Relaxed structures: amorphous SiO2/HfO2 with an oxide layer of 75% Sc and 25% W

Each slab has the added oxide between SiO2 below and HfO2 above. Learned potentials melted, quenched and relaxed it. DFT then relaxed only its middle, for up to 12 steps.

A slab (Hf24O111Sc6Si24W2), relaxed in r2SCAN:
167
Lattice="10.5 0 0 0 10.5 0 0 0 29" pbc="T T F"
O 4.976 3.59 5.168
O 7.311 4.863 5.22
O 5.118 6.359 5.228
O 6.064 8.851 5.28
O 5.819 0.955 5.369
O 8.28 0.032 5.501
O 0.345 1.408 5.547
O 8.697 2.614 5.474
O 3.318 1.573 5.646
Si 5.746 4.946 5.684
Si 4.845 2.131 5.92
O 3.46 8.271 5.883
Si 6.719 10.214 5.905
Si 8.514 4.124 6.032
O 9.864 5.05 5.978
Si 5.002 7.804 5.958
Si 9.296 1.217 6.05
Si 1.825 1.175 6.224
O 1.703 10.051 6.23
O 1.164 7.209 6.435
Si 2.095 8.552 6.71
Si 0.31 5.913 7.009
O 5.679 4.941 7.317
O 5.481 2.404 7.43
O 1.847 2.175 7.512
O 7.958 3.794 7.528
O 6.62 9.999 7.542
O 5.318 7.782 7.558
O 9.252 0.925 7.68
O 1.253 4.799 7.742
Si 6.4 3.652 8.001
O 9.771 6.56 8.035
O 2.117 8.838 8.309
Si 1.799 3.466 8.491
Si 5.643 9.071 8.491
O 8.858 8.914 8.709
O 4.357 10.012 8.809
Si 8.912 0.028 8.972
O 3.243 4.027 9.025
Si 9.369 7.461 9.359
Si 2.997 9.475 9.544
O 6.532 3.316 9.572
O 7.617 0.736 9.659
O 1.151 2.709 9.813
O 6.085 8.431 9.865
O 10.161 0.311 9.954
O 4.656 6.06 10.146
O 2.177 0.206 10.252
O 8.183 6.798 10.321
O 0.147 7.481 10.341
Si 7.184 2.091 10.429
Si 3.657 4.817 10.41
Si 0.879 1.189 10.463
Si 5.013 7.539 10.735
O 3.588 8.398 10.659
O 2.261 5.335 11.103
O 8.459 2.678 11.207
O 5.985 1.579 11.399
O 4.088 3.686 11.477
Sc 0.612 6.257 11.768
O 0.408 1.809 11.933
O 10.466 4.32 11.95
Si 7.635 7.036 11.87
O 6.021 7.333 11.986
Sc 1.991 3.453 12.13
Si 9.659 2.939 12.252
O 2.988 1.707 12.494
O 8.513 8.296 12.455
W 4.75 1.987 12.708
O 7.899 5.817 12.889
O 3.802 6.794 13.379
O 0.327 7.277 13.519
O 9.173 2.796 13.75
Si 9.542 8.351 13.715
O 4.95 0.585 13.77
O 5.372 3.223 13.805
O 1.931 3.875 13.978
O 10.031 9.831 14.02
Sc 7.75 5.887 14.839
W 4.096 6.855 15.055
O 8.93 7.597 15.062
Si 1.993 3.152 15.409
O 9.612 5.107 15.363
O 3.926 8.799 15.419
O 4.355 5.115 15.478
O 6.023 7.067 15.469
O 0.677 2.149 15.625
O 3.437 2.379 15.633
O 6.605 9.694 15.639
Sc 0.111 0.047 15.742
Sc 4.291 0.33 15.725
Hf 9.21 3.153 15.709
Hf 0.322 6.714 15.74
O 7.293 4.029 15.768
O 2.372 6.842 15.833
O 8.574 1.162 15.994
Hf 5.357 3.436 15.961
O 0.65 8.616 16.319
O 5.968 1.5 16.36
Si 7.216 0.436 16.482
O 1.688 4.355 16.478
O 2.192 0.195 16.613
Sc 2.573 8.717 16.96
Hf 6.172 8.353 17.109
O 4.692 9.922 17.606
O 4.35 7.322 17.68
O 10.157 0.14 17.797
O 9.847 3.334 17.814
O 4.907 3.621 17.839
O 10.472 6.293 17.781
O 7.421 10.131 17.926
O 7.58 7.407 18.117
Hf 1.01 4.563 18.324
Hf 1.333 0.923 18.443
O 2.151 2.742 18.77
O 2.398 9.871 19.11
O 2.694 5.306 19.236
Hf 9.021 6.667 19.282
O 7.853 5.012 19.431
Hf 8.931 10.452 19.406
Hf 3.965 3.398 19.465
Hf 4.186 6.58 19.523
Hf 4.303 10.198 19.51
O 7.843 1.626 19.62
Hf 8.783 3.343 19.585
O 4.781 1.572 19.948
O 9.703 8.532 19.898
O 10.482 1.346 19.991
O 10.373 4.886 20.02
O 5.087 8.442 20.03
O 5.166 5.011 20.054
O 3.839 10.265 21.65
O 9.088 10.264 21.648
O 3.839 3.255 21.657
O 9.09 3.251 21.657
O 3.842 6.748 21.652
O 9.089 6.753 21.652
O 6.365 3.25 21.846
O 1.112 6.75 21.849
O 6.362 10.25 21.849
O 1.112 10.255 21.846
O 1.115 3.253 21.856
O 6.363 6.746 21.853
Hf 5.246 1.501 22.138
Hf 10.496 1.503 22.141
Hf 5.247 4.997 22.143
Hf 10.498 5 22.144
Hf -0.001 8.503 22.136
Hf 5.252 8.499 22.139
Hf 7.83 3.248 23.239
Hf 2.583 3.252 23.243
Hf 7.835 6.747 23.238
Hf 2.584 6.75 23.235
Hf 2.583 10.255 23.233
Hf 7.835 10.252 23.235
O 3.873 1.503 23.612
O 9.121 1.5 23.613
O 3.874 5.002 23.616
O 9.122 5.002 23.612
O 3.876 8.504 23.605
O 9.127 8.504 23.605
O 1.431 1.5 23.667
O 6.679 1.501 23.664
O 1.434 5.004 23.67
O 6.682 4.996 23.668
O 1.437 8.503 23.658
O 6.688 8.498 23.664

A slab (Hf24O111Sc6Si24W2), relaxed in r2SCAN:
167
Lattice="10.5 0 0 0 10.5 0 0 0 30" pbc="T T F"
O 4.485 0.013 5.236
O 4.401 7.62 5.299
O 4.502 2.638 5.783
Si 3.951 9.093 5.835
O 2.312 8.982 5.876
O 3.802 5.15 5.978
Si 5.057 1.201 6.233
O 6.688 1.162 6.398
O 2.048 3.235 6.611
Si 3.596 3.694 6.627
Si 4.222 6.594 6.58
O 0.42 6.954 7.013
Si 1.615 8.083 7.086
O 10.227 4.294 7.236
O 8.996 0.065 7.285
O 5.656 6.439 7.322
O 4.698 9.013 7.299
O 8.428 6.353 7.512
O 2.917 7.122 7.494
Si 7.608 0.792 7.714
Si 0.862 3.185 7.711
O 4.47 0.941 7.75
Si 9.959 5.845 7.752
O 0.477 1.61 7.894
O 0.916 9.347 7.886
Si 10.395 0.1 8.148
O 4.059 3.789 8.174
Si 6.963 6.134 8.214
Si 5.059 10.08 8.447
O 6.933 4.547 8.505
O 8.03 2.126 8.586
O 6.671 10.283 8.613
O 1.39 3.783 9.137
O 10.302 5.879 9.335
Si 7.205 3.238 9.394
O 6.646 7.077 9.562
Si 4.316 3.354 9.706
O 4.714 9.155 9.729
O 5.77 2.64 9.767
O 10.157 10.429 9.755
Si 1.018 5.081 10.056
O 2.271 6.075 10.271
O 3.312 2.27 10.36
Si 5.625 8.03 10.466
O 4.39 4.68 10.632
O 8.116 3.441 10.7
Si 3.522 5.869 11.305
O 4.54 7.154 11.319
Si 9.786 10.147 11.301
O 8.99 8.725 11.446
O 0.55 4.627 11.522
O 4.913 0.539 11.554
O 8.757 0.899 11.649
O 6.571 8.735 11.601
Si 3.732 1.57 11.783
Si 8.257 2.462 12.005
O 8.796 5.859 12.146
O 0.471 9.943 12.375
O 2.433 0.945 12.497
W 8.027 7.483 12.55
Sc 6.531 0.255 12.559
O 6.889 2.19 12.735
Si 9.947 4.758 12.671
O 4.158 2.775 12.778
O 2.968 5.675 12.795
O 9.329 3.3 12.866
O 2.918 8.859 13.114
Si 1.897 10.084 13.185
O 6.494 6.985 13.315
Sc 4.676 8.13 13.783
O 8.915 7.851 13.997
O 0.037 5.329 14.072
O 5.55 9.931 14.05
O 8.392 0.378 14.299
Si 3.991 3.015 14.347
Hf 2.123 5.707 14.641
O 2.454 3.567 14.695
O 0.07 2.077 14.843
O 5.032 4.099 14.825
O 1.648 10.408 14.805
O 3.635 6.931 15.053
O 3.893 1.608 15.235
O 8.154 3.059 15.251
O 0.907 7.36 15.421
W 8.993 1.476 15.503
Sc 6.683 4.426 15.709
O 7.604 6.132 15.692
Hf 1.831 1.862 15.793
Hf 9.562 6.504 15.759
Sc 5.25 0.004 15.94
O 5.317 8.376 16.063
O 6.896 1.082 16.424
Sc 0.975 9.172 16.351
O 10.095 0.258 16.678
O 2.448 5.417 16.665
O 8.973 7.999 16.868
Hf 3.901 6.992 17.058
Sc 6.89 7.595 17.078
O 9.88 5.183 17.308
O 5.465 5.673 17.305
O 1.113 3 17.363
O 1.961 0.679 17.545
O 6.907 3.515 17.538
O 2.723 8.661 17.473
O 8.879 2.048 17.625
Si 7.275 1.914 17.762
O 3.959 2.943 17.831
O 4.674 0.134 17.907
O 7.392 9.488 18.062
O 0.433 8.378 18.242
Hf 1.311 4.852 18.282
Hf 0.147 1.377 18.505
Hf 5.306 4.069 18.717
O 5.312 8.054 18.657
O 2.402 6.618 18.815
Hf 3.431 1.363 18.874
O 7.812 6.678 18.911
Si 1.922 8.165 18.856
Hf 9.005 8.645 18.939
Hf 8.774 4.827 19.056
O 6.652 1.463 19.166
Hf 5.928 9.956 19.414
O 10.048 3.104 19.64
O 9.878 10.419 19.686
O 10.377 5.729 19.775
O 4.59 5.535 19.861
O 2.102 4.111 19.986
O 7.061 4.152 20.013
O 1.716 1.386 20.105
Hf 5.964 6.945 20.255
O 1.976 8.837 20.293
O 4.615 2.93 20.395
O 4.327 0.345 20.507
O 7.28 8.791 20.527
O 9.836 8.084 20.822
Hf 0.842 2.958 21.266
O 4.731 7.893 21.44
Hf 3.596 4.628 21.453
Hf 6.356 2.751 21.586
Hf 0.432 9.847 21.583
Hf 0.511 6.49 21.677
O 7.094 0.839 21.805
O 7.142 6.484 21.802
O 2.549 6.21 21.95
Hf 3.452 1.119 22.185
O 0.142 4.543 22.232
O 0.101 1.375 22.328
Hf 8.315 8.162 22.267
O 2.7 3.047 22.358
O 8.122 3.25 22.523
O 5.334 4.671 22.459
O 2.167 10.174 22.489
O 1.08 8.085 22.737
Hf 3.172 8.243 22.74
O 9.257 9.841 22.884
O 5.169 1.861 23.009
O 9.378 6.584 22.973
Hf 8.89 1.5 23.443
O 4.289 9.975 23.441
Hf 6.208 10.426 23.422
Hf 5.976 6.384 23.482
O 6.774 8.454 23.593
Hf 9.014 4.626 23.658
O 4.222 7.115 23.985
O 7.36 5.385 24.456
O 7.448 0.807 24.613
O 9.613 2.971 24.562

A slab (Hf24O111Sc6Si24W2), relaxed in r2SCAN:
167
Lattice="10.5 0 0 0 10.5 0 0 0 29" pbc="T T F"
O 0.985 2.749 5.11
O 1.237 5.369 5.237
O 4.037 5.784 5.308
O 2.121 0.061 5.484
O 10.129 0.573 5.485
O 2.299 7.861 5.462
O 9.185 4.072 5.693
Si 1.067 1.28 5.819
Si 0.334 4.105 5.808
O 6.572 4.59 5.796
Si 2.515 6.272 5.785
O 8.583 8.67 5.79
O 7.373 2.01 5.872
O 6.233 7.219 5.856
Si 5.492 5.781 6.122
Si 7.741 3.559 6.324
O 6.373 9.893 6.329
Si 1.964 9.177 6.359
Si 9.562 9.841 6.398
Si 7.108 8.425 6.489
Si 7.122 0.737 6.887
O 0.416 9.106 6.909
O 8.574 0.166 7.415
O 1.441 1.63 7.388
O 0.587 4.054 7.408
O 2.531 6.176 7.403
O 5.068 5.57 7.682
O 2.905 9.26 7.685
O 7.752 3.458 7.98
O 3.155 3.699 7.953
O 7.347 8.009 8.048
O 6.284 1.317 8.144
Si 1.657 3.068 8.125
Si 3.575 5.255 8.237
Si 6.806 2.609 8.988
Si 2.56 9.078 9.275
O 5.618 3.522 9.518
Si 7.666 8.385 9.607
O 1.258 3.066 9.688
O 1.353 8.016 9.652
O 1.984 0.02 9.769
O 7.614 9.986 9.762
O 3.698 5.282 9.859
O 3.947 8.695 10.006
O 9.892 0.814 10.07
O 9.169 7.899 10.089
O 7.637 2.083 10.263
Si 4.5 4.018 10.544
O 6.431 7.844 10.526
Si 8.348 0.669 10.55
Si 0.775 0.378 10.773
Si 0.16 7.992 10.793
O 3.528 2.773 10.893
Si 1.931 2.888 11.154
Si 5.046 8.441 11.184
O 0.372 9.505 11.556
O 1.305 1.525 11.77
O 5.178 4.489 11.913
O 8.199 0.293 12.105
O 0.401 7.15 12.117
O 5.271 9.72 12.133
O 1.708 4.086 12.199
O 4.423 7.291 12.171
Si 5.538 4.254 13.451
O 6.886 3.373 13.563
Sc 0.702 8.595 13.579
Si 8.45 0.202 13.675
Si 4.474 6.874 13.721
O 5.74 5.793 13.995
O 8.919 1.718 14.103
Hf 2.169 4.317 14.062
O 9.493 9.54 14.06
Sc 5.262 9.924 14.068
O 1.965 9.952 14.15
O 3.115 6.153 14.167
O 4.297 3.606 14.29
O 7.196 10.169 14.58
Si 7.963 2.878 14.691
O 5.025 8.024 14.733
O 1.847 2.557 14.79
O 4.297 0.962 14.914
O 0.451 5.074 14.888
O 0.241 7.656 15.427
Hf 2.308 0.814 15.541
O 8.6 4.133 15.483
O 8.328 6.825 15.513
O 7.108 2.18 15.893
Sc 8.79 8.933 16.004
Hf 5.054 2.5 16.084
W 9.943 5.977 16.068
Sc 6.187 6.372 16.11
O 5.861 4.401 16.331
O 10.412 9.947 16.497
O 2.791 9.404 16.649
O 3.542 2.09 17.193
O 5.224 10.331 17.172
O 1.051 6.219 17.331
Hf 0.98 8.32 17.334
O 1.273 1.324 17.371
Hf 7.614 3.802 17.414
O 9.341 5.048 17.546
O 4.825 7.38 17.488
O 9.494 7.608 17.668
O 7.111 6.106 17.825
O 8.148 10.167 17.788
W 4.114 9.101 17.945
Hf 10.085 0.651 18.136
O 6.096 2.28 18.116
O 9.039 2.391 18.065
O 2.516 7.849 18.637
Hf 6.6 0.255 18.772
Hf 2.472 2.073 18.925
O 2.441 3.982 18.894
O 0.481 9.525 18.992
O 5.167 4.755 19.065
O 3.249 10.188 19.19
Hf 9.164 6.26 19.254
Hf 5.705 6.636 19.323
O 5.629 8.992 19.256
Hf 1.979 5.776 19.432
O 7.757 4.161 19.512
O 0.075 4.772 19.683
O 0.504 1.684 19.936
Hf 5.804 3.191 19.944
Sc 9.48 3.173 19.928
O 7.306 1.517 20.21
O 4.124 2.014 20.161
O 3.821 6.63 20.246
O 7.513 6.883 20.23
O 0.499 7.119 20.191
Sc 1.872 9.022 20.228
O 2.191 0.065 21.84
O 5.7 0.069 21.837
O 9.201 0.068 21.833
O 2.189 5.317 21.841
O 5.698 5.322 21.837
O 9.195 5.321 21.844
O 2.194 2.589 22.04
O 5.696 2.593 22.03
O 9.195 2.595 22.031
O 2.204 7.842 22.036
O 5.703 7.845 22.028
O 9.206 7.843 22.036
Hf 0.442 1.475 22.323
Hf 3.946 1.478 22.325
Hf 7.448 1.477 22.319
Hf 0.453 6.726 22.33
Hf 3.953 6.728 22.323
Hf 7.452 6.728 22.324
Hf 2.194 4.06 23.425
Hf 5.697 4.062 23.419
Hf 9.195 4.061 23.425
Hf 2.204 9.311 23.425
Hf 5.705 9.31 23.42
Hf 9.206 9.313 23.421
O 0.447 0.1 23.794
O 3.949 0.102 23.793
O 7.457 0.102 23.788
O 3.948 2.913 23.85
O 7.444 2.911 23.847
O 0.446 5.35 23.802
O 3.945 5.352 23.791
O 7.444 5.354 23.797
O 7.452 8.161 23.849
O 0.441 2.909 23.852
O 0.457 8.158 23.857
O 3.959 8.161 23.851

A slab (Hf24O111Sc6Si24W2), relaxed in r2SCAN:
167
Lattice="10.5 0 0 0 10.5 0 0 0 29" pbc="T T F"
O 5.09 1.649 5.147
O 3.092 10.142 5.129
O 2.459 2.173 5.162
O 7.808 2.2 5.412
O 2.63 7.328 5.436
Si 3.602 1.123 5.632
O 10.441 2.784 5.727
O 6.095 4.151 5.673
O 2.141 4.635 5.82
O 9.418 0.23 5.89
Si 6.279 2.517 5.864
O 0.182 6.115 5.882
Si 3.26 8.761 5.98
Si 1.507 3.139 6.059
Si 9.194 1.832 6.188
Si 1.749 6.162 6.212
O 4.846 8.746 6.203
O 8.343 5.433 6.319
O 9.32 8.074 6.447
O 6.265 6.781 6.619
Si 6.777 5.261 6.664
O 7.219 9.412 6.742
Si 9.443 6.507 6.818
Si 8.832 9.543 6.843
Si 6.088 8.315 7.109
O 3.617 1.126 7.263
O 6.202 2.205 7.463
O 2.619 8.9 7.457
O 1.699 2.822 7.654
O 8.988 1.961 7.813
O 1.749 6.509 7.82
O 6.53 4.688 8.164
Si 3.077 2.262 8.29
O 9.324 9.931 8.341
O 4.138 3.494 8.39
O 9.465 6.393 8.45
Si 5.746 3.326 8.541
Si 2.61 7.685 8.532
O 5.972 8.357 8.742
O 3.969 6.852 8.846
Si 9.03 0.878 9.008
O 3.149 1.562 9.733
O 7.619 0.713 9.805
Si 4.832 7.955 9.777
O 4.002 9.392 9.829
O 1.697 7.722 9.862
Si 9.431 6.133 10.018
O 10.13 1.313 10.095
O 5.857 3.223 10.189
O 1.58 10.138 10.325
Si 3.077 0.093 10.402
O 7.957 5.631 10.483
O 10.485 5.084 10.702
O 9.602 7.547 10.93
O 5.184 7.484 11.24
Si 7.526 0.377 11.384
O 3.882 4.962 11.36
Hf 0.991 8.613 11.424
Si 5.067 3.916 11.475
Si 10.169 1.35 11.721
O 7.865 9.321 11.702
O 6.054 0.61 11.9
O 3.486 0.333 11.975
O 0.316 2.78 12.12
Si 10.367 4.317 12.143
Si 7.632 5.395 12.058
O 8.589 1.32 12.157
Si 8.673 8.068 12.262
O 0.413 0.109 12.433
O 6.237 4.707 12.353
O 4.607 2.713 12.488
Sc 3.904 6.637 12.495
O 2.281 7.777 12.545
Si 4.728 1.136 12.591
O 8.838 4.481 12.677
O 7.739 6.86 12.782
O 0.812 5.023 13.272
O 9.843 8.417 13.301
O 4.521 8.187 14.082
O 4.789 0.654 14.17
O 3.526 5.297 14.224
Sc 0.236 9.973 14.388
W 1.903 4.892 14.772
O 9.494 0.854 14.859
W 4.067 9.634 14.933
O 2.312 9.851 14.989
O 1.811 3.349 15.587
O 1.445 6.12 15.95
O 10.444 9.109 16.206
Hf 8.402 1.226 16.399
Sc 7.821 4.538 16.427
O 6.752 2.57 16.503
O 6.393 5.945 16.538
Sc 8.735 7.976 16.523
O 7.541 9.739 16.478
O 9.245 5.998 16.579
O 4.766 9.559 16.553
O 9.366 3.08 16.728
Sc 0.468 2.571 17.778
Sc 0.451 6.199 17.793
O 9.846 0.738 17.857
O 1.913 0.851 18.011
Hf 0.679 9.579 18.038
O 1.973 7.919 18.063
Hf 6.276 9.625 18.124
O 1.366 4.372 18.212
O 7.466 7.826 18.212
O 9.915 7.933 18.203
O 7.429 0.929 18.357
Hf 6.048 2.469 18.431
O 7.169 4.373 18.398
Hf 6.017 6.301 18.41
O 4.968 0.627 18.744
O 4.992 8.146 18.804
O 4.155 2.988 18.95
O 4.15 5.788 19.029
Hf 3.14 1.027 19.532
O 9.642 2.717 19.532
O 9.613 5.913 19.537
Hf 2.769 4.381 19.597
Hf 3.165 7.722 19.587
Hf 8.829 0.824 19.823
Hf 8.739 7.838 19.846
O 9.95 9.662 19.836
Hf 8.521 4.335 19.936
O 2.422 9.64 20.054
O 7.342 9.586 20.102
O 1.927 2.566 20.168
O 7.09 2.619 20.207
O 1.901 6.183 20.173
O 7.154 6.187 20.199
O 0.096 0.879 21.748
O 0.091 4.375 21.749
O 5.345 0.874 21.76
O 5.341 4.369 21.762
O 0.093 7.877 21.75
O 5.342 7.865 21.762
O 2.625 0.874 21.944
O 2.621 4.378 21.946
O 2.622 7.877 21.946
O 7.873 0.872 21.954
O 7.868 4.369 21.962
O 7.871 7.871 21.957
Hf 1.507 2.625 22.228
Hf 6.756 2.619 22.249
Hf 1.506 6.126 22.23
Hf 6.756 6.12 22.248
Hf 1.508 9.626 22.23
Hf 6.76 9.621 22.244
Hf 4.091 0.872 23.341
Hf 9.349 0.873 23.339
Hf 4.09 4.373 23.343
Hf 9.348 4.37 23.341
Hf 4.09 7.873 23.343
Hf 9.346 7.872 23.34
O 0.144 2.626 23.706
O 5.386 2.62 23.721
O 0.142 6.124 23.707
O 5.387 6.118 23.721
O 0.142 9.628 23.705
O 5.386 9.622 23.711
O 2.944 2.625 23.757
O 8.201 2.619 23.774
O 2.944 6.127 23.762
O 8.202 6.124 23.77
O 2.943 9.624 23.765
O 8.2 9.624 23.77

A slab (Hf24O111Sc6Si24W2), relaxed in r2SCAN:
167
Lattice="10.5 0 0 0 10.5 0 0 0 29" pbc="T T F"
O 4.387 8.602 5.127
O 2.157 7.042 5.266
O 7.006 9.18 5.292
O 1.742 9.541 5.345
O 4.971 0.527 5.537
O 9.665 8.575 5.554
Si 2.89 8.423 5.702
Si 5.517 9.542 5.843
O 10.315 5.756 5.946
O 5.868 2.868 5.981
O 2.182 4.626 6.006
O 10.125 0.453 6.074
O 7.888 6.806 6.05
Si 8.16 8.385 6.125
O 8.047 4.34 6.151
Si 1.388 6 6.244
Si 0.329 9.527 6.164
O 3.144 2.26 6.289
Si 4.702 1.822 6.448
O 0.4 2.81 6.465
Si 8.85 5.644 6.615
Si 1.938 3.24 6.769
Si 7.188 3.207 6.873
Si 9.874 1.693 7.046
O 8.286 2.009 7.028
O 3.113 8.473 7.319
O 5.635 9.435 7.457
O 8.072 8.752 7.719
O 0.643 9.047 7.702
O 1.496 6.551 7.775
O 4.987 1.571 8.04
O 8.966 5.626 8.238
Si 1.843 8.073 8.243
O 6.578 3.609 8.342
O 1.97 3.516 8.354
O 10.328 1.296 8.531
Si 6.776 9.222 8.583
Si 5.473 2.696 9.09
O 4.273 3.66 9.465
O 7.203 10.427 9.527
O 6.077 8.115 9.563
Si 2.728 3.327 9.745
O 1.954 8.085 9.84
Si 0.659 1.47 9.922
Si 9.137 5.909 9.854
O 2.297 1.759 10.052
O 0.227 6.115 10.2
O 5.802 1.929 10.458
O 8.356 1.93 10.466
O 8.674 4.561 10.649
O 8.409 7.131 10.605
O 0.349 0.096 10.68
Si 7.082 0.987 10.726
O 0.173 2.822 10.683
O 4.367 6.548 10.787
O 2.461 4.456 10.853
Si 1.137 7.2 10.945
Si 5.136 7.995 10.866
Si 9.164 3.129 11.162
O 4.293 9.32 11.193
Si 3.334 5.596 11.619
O 0.194 8.221 11.801
O 2.145 6.616 12.056
Si 0.459 9.844 12.105
O 7.048 0.427 12.222
O 6.126 7.862 12.232
Sc 8.517 7.926 12.397
Sc 3.74 0.202 12.526
O 9.017 2.914 12.762
O 1.833 10.209 12.811
O 4.093 2.139 12.911
O 4.075 4.905 12.864
O 9.542 10.002 12.876
O 6.359 3.658 13.159
Si 4.782 3.501 13.402
Sc 8.441 1.074 13.486
O 8.646 6.361 13.703
Si 5.83 8.426 13.748
O 4.859 9.71 13.997
Sc 7.923 4.298 14.114
O 7.385 8.618 14.202
O 5.155 7.436 14.849
O 4.51 3.729 15.026
O 10.139 0.982 15.091
O 7.982 2.222 15.125
O 9.77 3.881 15.303
O 2.239 5.8 15.334
Hf 8.045 7.059 15.495
O 9.66 8.793 15.475
O 7.093 5.401 15.618
Sc 4.131 5.804 15.703
O 1.936 9.558 15.678
O 4.02 0.737 16.096
O 1.71 3.037 16.075
W 0.301 9.957 16.098
Hf 4.476 9.315 16.188
W 9.411 2.348 16.339
Hf 0.837 4.905 16.269
Hf 3.55 2.603 16.397
O 9.757 6.401 16.454
O 6.3 9.371 16.887
O 3.894 7.388 17.093
O 10.354 0.859 17.432
O 3.839 4.531 17.395
O 8.007 2.346 17.544
O 10.274 3.487 17.654
O 0.345 8.972 17.809
O 7.793 7.353 18.069
O 0.979 5.752 18.258
Hf 9.94 7.127 18.337
O 3.995 9.552 18.334
O 3.898 2.176 18.439
Sc 7.049 9.479 18.708
Hf 3.95 7.643 19.023
O 8.611 0.332 19.282
Hf 4.061 4.036 19.271
O 5.224 5.825 19.329
O 5.977 0.56 19.423
Hf 7.455 1.977 19.413
Hf 0.212 4.251 19.436
Hf 0.054 10.22 19.402
Hf 3.815 0.535 19.568
O 1.848 0.572 19.626
O 9.119 5.69 19.566
Hf 7.126 6.367 19.689
O 5.836 3.226 19.922
O 2.133 3.628 19.898
O 2.275 8.064 19.919
O 5.904 8.156 19.873
O 9.412 8.452 19.893
O 9.164 3.008 19.986
O 0.43 4.553 21.532
O 3.931 4.553 21.534
O 7.433 4.55 21.533
O 0.438 9.804 21.528
O 3.937 9.799 21.529
O 7.432 9.802 21.532
O 0.431 2.027 21.726
O 3.934 2.025 21.72
O 7.429 2.025 21.724
O 0.428 7.276 21.727
O 3.931 7.274 21.73
O 7.436 7.272 21.721
Hf 2.182 3.143 22.012
Hf 5.68 3.144 22.015
Hf 9.18 3.142 22.015
Hf 2.181 8.39 22.012
Hf 5.684 8.39 22.013
Hf 9.181 8.392 22.012
Hf 0.433 0.555 23.113
Hf 3.934 0.555 23.111
Hf 7.43 0.557 23.115
Hf 0.427 5.805 23.118
Hf 3.928 5.804 23.12
Hf 7.432 5.806 23.117
O 2.185 1.701 23.536
O 5.679 1.705 23.543
O 9.179 1.705 23.542
O 2.179 4.509 23.488
O 5.678 4.512 23.489
O 9.179 4.512 23.488
O 2.175 6.951 23.542
O 5.684 6.953 23.54
O 9.177 6.957 23.547
O 2.186 9.759 23.484
O 5.685 9.762 23.486
O 9.185 9.765 23.48
